Relaxed structures: F-43m AlSb(110) on F-43m ZnSe(100)

6 cells of AlSb(110) on 10 of ZnSe(100), with [001] along [02-1]; the film is strained by +2.4% and −3.5% in the plane and −0.2% along its normal. The learned potential PET-MAD placed the film on the substrate, for up to three pairs of terminations. DFT then relaxed up to 6 Å on each side of the interface, with the rest of the substrate held and the rest of the film rigid, and the same atoms of each slab alone.

The interface (66 Al, 66 Sb, 70 Se and 70 Zn atoms), relaxed in r2SCAN+rVV10:
272
Lattice="-3.9914 11.9743 0 -11.9743 -3.9914 0 0 0 57.6" pbc="T T F"
Se -11.984 -1.998 7.135
Se -7.993 1.993 7.135
Se -11.984 5.985 7.135
Se -4.001 5.985 7.135
Se -7.993 9.976 7.135
Zn -11.977 -3.499 8.861
Zn -11.975 -0.492 8.858
Zn -3.992 -0.492 8.858
Zn -7.986 0.492 8.861
Zn -7.983 3.499 8.858
Zn -11.977 4.484 8.861
Zn -3.995 4.484 8.861
Zn -11.975 7.49 8.858
Zn -3.992 7.49 8.858
Zn -7.986 8.475 8.861
Se -9.984 0.002 10.181
Se -5.989 0.002 10.179
Se -2.001 0.002 10.181
Se -13.975 3.994 10.181
Se -9.98 3.993 10.179
Se -5.992 3.994 10.181
Se -1.997 3.993 10.179
Se -13.972 7.984 10.179
Se -9.984 7.985 10.181
Se -5.989 7.984 10.179
Zn -9.957 -1.994 11.608
Zn -6.007 -1.992 11.61
Zn -13.948 1.998 11.608
Zn -9.999 1.999 11.61
Zn -5.965 1.998 11.608
Zn -2.016 1.999 11.61
Zn -13.99 5.99 11.61
Zn -9.957 5.989 11.608
Zn -6.007 5.99 11.61
Zn -5.965 9.981 11.608
Se -11.974 -1.996 13.015
Se -7.983 -1.996 13.015
Se -11.974 1.996 13.015
Se -7.983 1.996 13.015
Se -3.991 1.996 13.015
Se -11.974 5.987 13.015
Se -7.983 5.987 13.015
Se -3.991 5.987 13.015
Se -7.983 9.978 13.015
Se -3.991 9.979 13.015
Zn -11.974 0 14.426
Zn -7.983 0 14.426
Zn -3.991 0 14.426
Zn 0 0 14.426
Zn -11.974 3.991 14.426
Zn -7.983 3.991 14.426
Zn -3.991 3.991 14.426
Zn -11.974 7.983 14.426
Zn -7.983 7.983 14.426
Zn -3.991 7.983 14.426
Se -9.979 0 15.837
Se -5.987 0 15.837
Se -1.996 0 15.837
Se -13.97 3.991 15.837
Se -9.979 3.991 15.837
Se -5.987 3.991 15.837
Se -1.996 3.991 15.837
Se -13.97 7.983 15.837
Se -9.979 7.983 15.837
Se -5.987 7.983 15.837
Zn -9.979 -1.996 17.248
Zn -5.987 -1.996 17.248
Zn -9.979 1.996 17.248
Zn -5.987 1.996 17.248
Zn -1.996 1.996 17.248
Zn -13.97 5.987 17.248
Zn -9.979 5.987 17.248
Zn -5.987 5.987 17.248
Zn -1.996 5.987 17.248
Zn -5.987 9.979 17.248
Se -11.974 -1.996 18.66
Se -7.983 -1.996 18.66
Se -11.974 1.996 18.66
Se -7.983 1.996 18.66
Se -3.991 1.996 18.66
Se -11.974 5.987 18.66
Se -7.983 5.987 18.66
Se -3.991 5.987 18.66
Se -7.983 9.978 18.66
Se -3.991 9.979 18.66
Zn -11.974 0 20.071
Zn -7.983 0 20.071
Zn -3.991 0 20.071
Zn 0 0 20.071
Zn -11.974 3.991 20.071
Zn -7.983 3.991 20.071
Zn -3.991 3.991 20.071
Zn -11.974 7.983 20.071
Zn -7.983 7.983 20.071
Zn -3.991 7.983 20.071
Se -9.989 0.143 21.448
Se -5.996 7.972 21.444
Se -5.972 -0.011 21.471
Se -1.999 0.042 21.481
Se -13.954 4.028 21.472
Se -5.973 4.041 21.519
Se -9.979 4.065 21.506
Se -1.998 4.083 21.482
Se -13.972 8.081 21.504
Se -9.995 8.078 21.489
Zn -13.934 6.031 22.838
Zn -6.156 9.966 22.794
Zn -9.975 -1.817 22.854
Zn -5.876 1.985 22.853
Zn -13.885 2.075 22.943
Zn -2.037 2.081 22.85
Zn -9.982 6.095 22.887
Zn -6.103 -1.937 22.999
Zn -9.946 2.09 22.959
Zn -6.005 6.052 22.958
Se -4.094 10.003 24.128
Se -7.854 2.058 24.238
Se -12.003 -1.698 24.259
Se -3.924 1.944 24.345
Se -12.001 6.207 24.326
Se -8.027 6.185 24.35
Se -3.936 6.151 24.322
Se -8.108 -1.651 24.374
Se -11.924 2.156 24.431
Se -8.028 9.912 24.352
Zn -11.814 -3.839 25.177
Zn -3.815 4.037 25.608
Zn -7.734 4.126 25.574
Zn -11.467 4.31 25.717
Zn -3.978 8.186 25.709
Zn -12.361 8.288 25.711
Zn -3.573 -0.142 25.754
Zn -11.739 0.172 25.956
Zn -8.333 8.08 26.041
Zn -7.76 0.421 26.061
Se -9.615 3.382 26.898
Se -5.763 4.099 26.98
Se -14.417 7.721 26.985
Se -1.907 4.362 27.106
Se -10.522 8.761 27.135
Sb -9.87 -0.259 27.983
Al -3.504 0.2 28.139
Sb -6.108 0.851 28.223
Sb -3.961 8.05 28.276
Sb -11.995 5.676 28.376
Sb -7.849 7.014 28.414
Al -11.147 -2.527 28.478
Al -7.332 -1.445 28.514
Al -5.501 5.889 28.533
Sb -1.78 2.24 28.623
Al -9.511 4.946 28.684
Al -13.432 3.605 28.926
Al -10.292 1.095 30.379
Al -4.505 9.755 30.402
Sb -6.99 10.706 30.395
Al -6.445 2.352 30.475
Al -8.467 8.485 30.525
Al -12.508 7.021 30.62
Sb -12.823 1.833 30.711
Sb -8.88 3.317 30.662
Al -2.402 3.71 30.749
Sb -4.904 4.508 30.687
Sb -14.973 7.949 30.664
Sb -11.016 9.192 30.751
Sb -9.935 -0.331 32.672
Al -3.443 0.05 32.713
Sb -5.936 0.949 32.715
Sb -7.919 6.998 32.715
Sb -3.956 8.305 32.654
Al -11.403 -2.535 32.809
Al -7.451 -1.211 32.82
Al -13.41 3.433 32.788
Al -9.394 4.787 32.801
Sb -11.914 5.594 32.782
Al -5.427 6.087 32.77
Sb -1.943 2.214 32.855
Al -10.415 1.087 34.933
Sb -12.919 1.948 34.933
Al -6.424 2.418 34.933
Sb -8.928 3.278 34.933
Al -2.433 3.748 34.933
Sb -4.937 4.609 34.933
Al -12.411 7.074 34.933
Sb -14.915 7.935 34.933
Al -8.42 8.405 34.933
Sb -10.924 9.265 34.933
Al -4.428 9.735 34.933
Sb -6.932 10.596 34.933
Al -11.413 -2.571 37.109
Al -7.422 -1.241 37.109
Sb -9.926 -0.38 37.109
Al -3.43 0.089 37.109
Sb -5.934 0.95 37.109
Sb -1.943 2.28 37.109
Al -13.409 3.416 37.109
Al -9.418 4.746 37.109
Sb -11.922 5.607 37.109
Al -5.426 6.077 37.109
Sb -7.93 6.937 37.109
Sb -3.939 8.268 37.109
Al -10.415 1.087 39.285
Sb -12.919 1.948 39.285
Al -6.424 2.418 39.285
Sb -8.928 3.278 39.285
Al -2.433 3.748 39.285
Sb -4.937 4.609 39.285
Al -12.411 7.074 39.285
Sb -14.915 7.935 39.285
Al -8.42 8.405 39.285
Sb -10.924 9.265 39.285
Al -4.428 9.735 39.285
Sb -6.932 10.596 39.285
Al -11.413 -2.571 41.461
Al -7.422 -1.241 41.461
Sb -9.926 -0.38 41.461
Al -3.43 0.089 41.461
Sb -5.934 0.95 41.461
Sb -1.943 2.28 41.461
Al -13.409 3.416 41.461
Al -9.418 4.746 41.461
Sb -11.922 5.607 41.461
Al -5.426 6.077 41.461
Sb -7.93 6.937 41.461
Sb -3.939 8.268 41.461
Al -10.415 1.087 43.637
Sb -12.919 1.948 43.637
Al -6.424 2.418 43.637
Sb -8.928 3.278 43.637
Al -2.433 3.748 43.637
Sb -4.937 4.609 43.637
Al -12.411 7.074 43.637
Sb -14.915 7.935 43.637
Al -8.42 8.405 43.637
Sb -10.924 9.265 43.637
Al -4.428 9.735 43.637
Sb -6.932 10.596 43.637
Al -11.416 -2.554 45.792
Al -7.425 -1.223 45.792
Sb -9.932 -0.351 45.834
Al -3.433 0.107 45.792
Sb -5.941 0.98 45.834
Sb -1.95 2.31 45.834
Al -13.412 3.433 45.792
Al -9.42 4.764 45.792
Sb -11.928 5.636 45.834
Al -5.429 6.094 45.792
Sb -7.937 6.967 45.834
Sb -3.945 8.297 45.834
Sb -12.909 1.935 47.947
Sb -8.917 3.265 47.947
Sb -4.926 4.596 47.947
Sb -14.905 7.922 47.947
Sb -10.913 9.252 47.947
Sb -6.922 10.583 47.947
Al -10.402 1.063 48.084
Al -6.41 2.393 48.084
Al -2.419 3.724 48.084
Al -12.397 7.05 48.084
Al -8.406 8.381 48.084
Al -4.415 9.711 48.084
Al -11.564 -2.099 49.578
Al -7.573 -0.768 49.578
Al -3.581 0.562 49.578
Al -13.56 3.888 49.578
Al -9.568 5.219 49.578
Al -5.577 6.549 49.578
Sb -9.98 -0.195 50.408
Sb -5.989 1.135 50.408
Sb -1.998 2.466 50.408
Sb -11.976 5.792 50.408
Sb -7.985 7.122 50.408
Sb -3.993 8.453 50.408

The strained slab of F-43m AlSb(110) alone (66 Al and 66 Sb atoms), relaxed in r2SCAN+rVV10:
132
Lattice="-3.9914 11.9743 0 -11.9743 -3.9914 0 0 0 35.84" pbc="T T F"
Sb -9.936 0.214 6.798
Sb -5.945 1.545 6.8
Sb -1.953 2.874 6.799
Sb -11.931 6.2 6.8
Sb -7.94 7.532 6.799
Sb -3.948 8.861 6.8
Al -11.521 -1.685 7.638
Al -7.529 -0.355 7.639
Al -3.538 0.976 7.638
Al -13.515 4.301 7.637
Al -9.524 5.632 7.638
Al -5.533 6.963 7.639
Al -10.347 1.472 9.124
Al -6.356 2.803 9.125
Al -2.364 4.133 9.124
Al -12.342 7.46 9.125
Al -8.352 8.79 9.124
Al -4.36 10.121 9.124
Sb -12.856 2.344 9.262
Sb -8.865 3.674 9.262
Sb -4.873 5.004 9.262
Sb -14.852 8.33 9.262
Sb -10.861 9.661 9.262
Sb -6.87 10.992 9.262
Al -11.363 -2.144 11.417
Al -7.373 -0.814 11.417
Sb -9.88 0.054 11.372
Al -3.381 0.517 11.417
Sb -5.888 1.385 11.372
Sb -1.896 2.716 11.372
Al -13.359 3.843 11.417
Al -9.368 5.173 11.417
Sb -11.875 6.042 11.372
Al -5.377 6.504 11.417
Sb -7.884 7.373 11.372
Sb -3.892 8.703 11.371
Al -10.363 1.497 13.567
Sb -12.867 2.357 13.567
Al -6.371 2.827 13.567
Sb -8.875 3.688 13.567
Al -2.38 4.158 13.567
Sb -4.884 5.018 13.567
Al -12.359 7.484 13.567
Sb -14.863 8.344 13.567
Al -8.367 8.814 13.567
Sb -10.871 9.675 13.567
Al -4.376 10.145 13.567
Sb -6.88 11.005 13.567
Al -11.361 -2.162 15.743
Al -7.369 -0.832 15.743
Sb -9.873 0.029 15.743
Al -3.378 0.499 15.743
Sb -5.882 1.359 15.743
Sb -1.89 2.69 15.743
Al -13.356 3.825 15.743
Al -9.365 5.156 15.743
Sb -11.869 6.016 15.743
Al -5.374 6.486 15.743
Sb -7.878 7.347 15.743
Sb -3.886 8.677 15.743
Al -10.363 1.497 17.919
Sb -12.867 2.357 17.919
Al -6.371 2.827 17.919
Sb -8.875 3.688 17.919
Al -2.38 4.158 17.919
Sb -4.884 5.018 17.919
Al -12.359 7.484 17.919
Sb -14.863 8.344 17.919
Al -8.367 8.814 17.919
Sb -10.871 9.675 17.919
Al -4.376 10.145 17.919
Sb -6.88 11.005 17.919
Al -11.361 -2.162 20.095
Al -7.369 -0.832 20.095
Sb -9.873 0.029 20.095
Al -3.378 0.499 20.095
Sb -5.882 1.359 20.095
Sb -1.89 2.69 20.095
Al -13.356 3.825 20.095
Al -9.365 5.156 20.095
Sb -11.869 6.016 20.095
Al -5.374 6.486 20.095
Sb -7.878 7.347 20.095
Sb -3.886 8.677 20.095
Al -10.363 1.497 22.271
Sb -12.867 2.357 22.271
Al -6.371 2.827 22.271
Sb -8.875 3.688 22.271
Al -2.38 4.158 22.271
Sb -4.884 5.018 22.271
Al -12.359 7.484 22.271
Sb -14.863 8.344 22.271
Al -8.367 8.814 22.271
Sb -10.871 9.675 22.271
Al -4.376 10.145 22.271
Sb -6.88 11.005 22.271
Al -11.363 -2.144 24.426
Al -7.372 -0.814 24.426
Al -3.381 0.517 24.426
Al -13.359 3.843 24.426
Al -9.368 5.173 24.426
Al -5.376 6.504 24.426
Sb -9.88 0.059 24.468
Sb -5.888 1.389 24.468
Sb -1.897 2.72 24.468
Sb -11.876 6.046 24.468
Sb -7.884 7.376 24.468
Sb -3.893 8.707 24.468
Sb -12.856 2.344 26.582
Sb -8.865 3.675 26.582
Sb -4.873 5.005 26.582
Sb -14.852 8.331 26.582
Sb -10.86 9.662 26.582
Sb -6.869 10.992 26.582
Al -10.349 1.472 26.718
Al -6.358 2.803 26.718
Al -2.366 4.133 26.718
Al -12.345 7.459 26.718
Al -8.353 8.79 26.718
Al -4.362 10.12 26.718
Al -11.511 -1.689 28.212
Al -7.52 -0.359 28.212
Al -3.529 0.972 28.212
Al -13.507 4.298 28.212
Al -9.516 5.628 28.212
Al -5.524 6.959 28.212
Sb -9.928 0.214 29.042
Sb -5.936 1.545 29.042
Sb -1.945 2.875 29.042
Sb -11.923 6.201 29.042
Sb -7.932 7.532 29.042
Sb -3.941 8.862 29.042

The interface (66 Al, 66 Sb, 70 Se and 70 Zn atoms), relaxed in r2SCAN+rVV10:
272
Lattice="-3.9914 11.9743 0 -11.9743 -3.9914 0 0 0 56" pbc="T T F"
Zn -9.984 -1.989 6.963
Zn -5.993 2.002 6.963
Zn -9.984 5.994 6.963
Zn -2.001 5.994 6.963
Zn -5.993 9.985 6.963
Se -12.221 -1.995 7.087
Se -7.745 -1.995 7.082
Se -11.737 1.996 7.082
Se -8.229 1.996 7.087
Se -3.754 1.996 7.082
Se -12.221 5.988 7.087
Se -7.745 5.988 7.082
Se -4.238 5.988 7.087
Se -8.229 9.979 7.087
Se -3.754 9.979 7.082
Zn -7.986 -0.001 8.549
Zn -0.004 -0.001 8.549
Zn -11.978 3.991 8.549
Zn -3.995 3.991 8.549
Zn -7.986 7.982 8.549
Zn -11.979 0.002 8.55
Zn -3.996 0.002 8.55
Zn -7.988 3.993 8.55
Zn -11.979 7.985 8.55
Zn -3.996 7.985 8.55
Se -9.984 -0.011 9.978
Se -5.991 0.011 9.979
Se -2.001 -0.011 9.978
Se -13.975 3.98 9.978
Se -9.983 4.002 9.979
Se -5.992 3.98 9.978
Se -2 4.002 9.979
Se -13.974 7.994 9.979
Se -9.984 7.972 9.978
Se -5.991 7.994 9.979
Zn -9.979 -1.996 11.39
Zn -5.987 -1.996 11.39
Zn -9.979 1.996 11.39
Zn -5.987 1.996 11.39
Zn -1.996 1.996 11.39
Zn -13.97 5.987 11.39
Zn -9.979 5.987 11.39
Zn -5.987 5.987 11.39
Zn -1.996 5.987 11.39
Zn -5.987 9.979 11.39
Se -11.974 -1.996 12.801
Se -7.983 -1.996 12.801
Se -11.974 1.996 12.801
Se -7.983 1.996 12.801
Se -3.991 1.996 12.801
Se -11.974 5.987 12.801
Se -7.983 5.987 12.801
Se -3.991 5.987 12.801
Se -7.983 9.978 12.801
Se -3.991 9.979 12.801
Zn -11.974 0 14.213
Zn -7.983 0 14.213
Zn -3.991 0 14.213
Zn 0 0 14.213
Zn -11.974 3.991 14.213
Zn -7.983 3.991 14.213
Zn -3.991 3.991 14.213
Zn -11.974 7.983 14.213
Zn -7.983 7.983 14.213
Zn -3.991 7.983 14.213
Se -9.979 0 15.624
Se -5.987 0 15.624
Se -1.996 0 15.624
Se -13.97 3.991 15.624
Se -9.979 3.991 15.624
Se -5.987 3.991 15.624
Se -1.996 3.991 15.624
Se -13.97 7.983 15.624
Se -9.979 7.983 15.624
Se -5.987 7.983 15.624
Zn -9.979 -1.996 17.035
Zn -5.987 -1.996 17.035
Zn -9.979 1.996 17.035
Zn -5.987 1.996 17.035
Zn -1.996 1.996 17.035
Zn -13.97 5.987 17.035
Zn -9.979 5.987 17.035
Zn -5.987 5.987 17.035
Zn -1.996 5.987 17.035
Zn -5.987 9.979 17.035
Se -11.974 -1.996 18.446
Se -7.983 -1.996 18.446
Se -11.974 1.996 18.446
Se -7.983 1.996 18.446
Se -3.991 1.996 18.446
Se -11.974 5.987 18.446
Se -7.983 5.987 18.446
Se -3.991 5.987 18.446
Se -7.983 9.978 18.446
Se -3.991 9.979 18.446
Zn -8.031 -0.007 19.823
Zn -3.948 0.016 19.784
Zn -11.979 7.965 19.849
Zn -3.964 7.975 19.825
Zn -11.954 -3.986 19.859
Zn -12.051 -0.001 19.907
Zn -11.949 3.999 19.873
Zn -7.933 4.022 19.863
Zn -3.912 3.993 19.899
Zn -8.074 7.955 19.878
Se -5.953 -0.059 21.123
Se -10.005 0.06 21.227
Se -2.012 0.081 21.21
Se -5.992 7.812 21.161
Se -13.981 3.998 21.258
Se -9.921 4.064 21.284
Se -5.922 4.134 21.344
Se -10.052 7.881 21.33
Se -13.944 8.04 21.264
Se -2.016 3.937 21.48
Zn -6.326 1.985 22.231
Zn -6.166 9.901 22.326
Zn -6.075 -1.963 22.641
Zn -14.105 6.023 22.612
Zn -9.881 -1.902 22.67
Zn -9.944 2.054 22.665
Zn -13.953 2.073 22.787
Zn -1.72 1.842 22.921
Zn -10.033 5.919 22.873
Zn -5.856 6.125 22.929
Se -8.056 9.344 23.725
Se -4.263 10.352 23.759
Se -7.866 1.751 23.953
Se -7.953 -1.649 24.105
Se -11.895 2.4 24.058
Se -11.684 -2.035 24.281
Se -12.157 5.863 24.252
Se -3.935 6.085 24.427
Se -7.998 5.837 24.554
Se -3.357 1.158 24.732
Zn -12.051 0.216 24.756
Zn -11.811 8.169 24.87
Zn -4.004 8.376 24.913
Zn -7.211 3.649 25.169
Zn -7.006 10.833 25.185
Al -8.291 6.848 26.822
Al -2.973 2.047 26.918
Al -12.365 5.587 26.924
Sb -14.873 6.416 26.852
Sb -9.431 1.556 26.954
Sb -1.433 4.17 27.045
Sb -5.469 3.011 27.066
Sb -6.798 9.052 27.122
Sb -10.775 7.648 27.172
Al -7.004 0.966 27.625
Al -10.945 -0.444 27.666
Al -4.35 8.466 27.786
Sb -2.193 0.578 29.099
Sb -12.09 3.884 29.058
Sb -8.159 5.271 29.087
Al -13.534 1.67 29.224
Al -9.608 2.996 29.185
Al -15.689 7.528 29.189
Sb -10.1 -2.315 29.273
Sb -6.104 -0.832 29.305
Al -5.723 4.359 29.302
Al -11.536 8.95 29.314
Al -7.565 10.331 29.316
Sb -4.07 6.438 29.373
Al -12.632 5.267 31.326
Al -10.558 -0.684 31.4
Sb -13.055 0.201 31.406
Al -6.599 0.701 31.446
Sb -9.103 1.557 31.394
Al -2.577 1.997 31.359
Sb -5.087 2.872 31.419
Sb -15.139 6.171 31.418
Al -8.644 6.617 31.36
Sb -7.16 8.811 31.445
Sb -11.145 7.46 31.459
Al -4.648 7.988 31.464
Sb -10.118 -2.136 33.584
Sb -6.127 -0.806 33.584
Sb -2.135 0.525 33.584
Al -13.601 1.66 33.583
Al -9.61 2.99 33.583
Sb -12.114 3.851 33.584
Al -5.618 4.321 33.583
Sb -8.122 5.181 33.584
Sb -4.131 6.512 33.584
Al -15.597 7.647 33.583
Al -11.606 8.977 33.583
Al -7.614 10.308 33.583
Al -10.608 -0.669 35.759
Sb -13.112 0.192 35.76
Al -6.616 0.662 35.759
Sb -9.12 1.522 35.76
Al -2.625 1.992 35.759
Sb -5.129 2.853 35.76
Al -12.603 5.319 35.759
Sb -15.107 6.179 35.76
Al -8.612 6.649 35.759
Sb -11.116 7.51 35.76
Al -4.621 7.98 35.759
Sb -7.124 8.84 35.76
Sb -10.118 -2.136 37.936
Sb -6.127 -0.806 37.936
Sb -2.135 0.525 37.936
Al -13.601 1.66 37.935
Al -9.61 2.99 37.935
Sb -12.114 3.851 37.936
Al -5.618 4.321 37.935
Sb -8.122 5.181 37.936
Sb -4.131 6.512 37.936
Al -15.597 7.647 37.935
Al -11.606 8.977 37.935
Al -7.614 10.308 37.935
Al -10.608 -0.669 40.111
Sb -13.112 0.192 40.112
Al -6.616 0.662 40.111
Sb -9.12 1.522 40.112
Al -2.625 1.992 40.111
Sb -5.129 2.853 40.112
Al -12.603 5.319 40.111
Sb -15.107 6.179 40.112
Al -8.612 6.649 40.111
Sb -11.116 7.51 40.112
Al -4.621 7.98 40.111
Sb -7.124 8.84 40.112
Sb -10.118 -2.136 42.288
Sb -6.127 -0.806 42.288
Sb -2.135 0.525 42.288
Al -13.601 1.66 42.287
Al -9.61 2.99 42.287
Sb -12.114 3.851 42.288
Al -5.618 4.321 42.287
Sb -8.122 5.181 42.288
Sb -4.131 6.512 42.288
Al -15.597 7.647 42.287
Al -11.606 8.977 42.287
Al -7.614 10.308 42.287
Al -10.61 -0.651 44.442
Al -6.619 0.68 44.442
Al -2.628 2.01 44.442
Al -12.606 5.336 44.442
Al -8.615 6.667 44.442
Al -4.623 7.997 44.442
Sb -13.118 0.222 44.485
Sb -9.127 1.552 44.485
Sb -5.135 2.883 44.485
Sb -15.114 6.209 44.485
Sb -11.122 7.539 44.485
Sb -7.131 8.87 44.485
Sb -10.107 -2.149 46.598
Sb -6.116 -0.819 46.598
Sb -2.125 0.512 46.598
Sb -12.103 3.838 46.598
Sb -8.112 5.168 46.598
Sb -4.12 6.499 46.598
Al -13.587 1.635 46.734
Al -9.596 2.966 46.734
Al -5.605 4.296 46.734
Al -15.583 7.623 46.734
Al -11.592 8.953 46.734
Al -7.6 10.284 46.734
Al -10.758 -0.196 48.229
Al -6.767 1.135 48.229
Al -2.776 2.465 48.229
Al -12.754 5.791 48.229
Al -8.763 7.122 48.229
Al -4.771 8.452 48.229
Sb -13.166 0.377 49.059
Sb -9.175 1.708 49.059
Sb -5.183 3.038 49.059
Sb -15.162 6.364 49.059
Sb -11.17 7.695 49.059
Sb -7.179 9.025 49.059
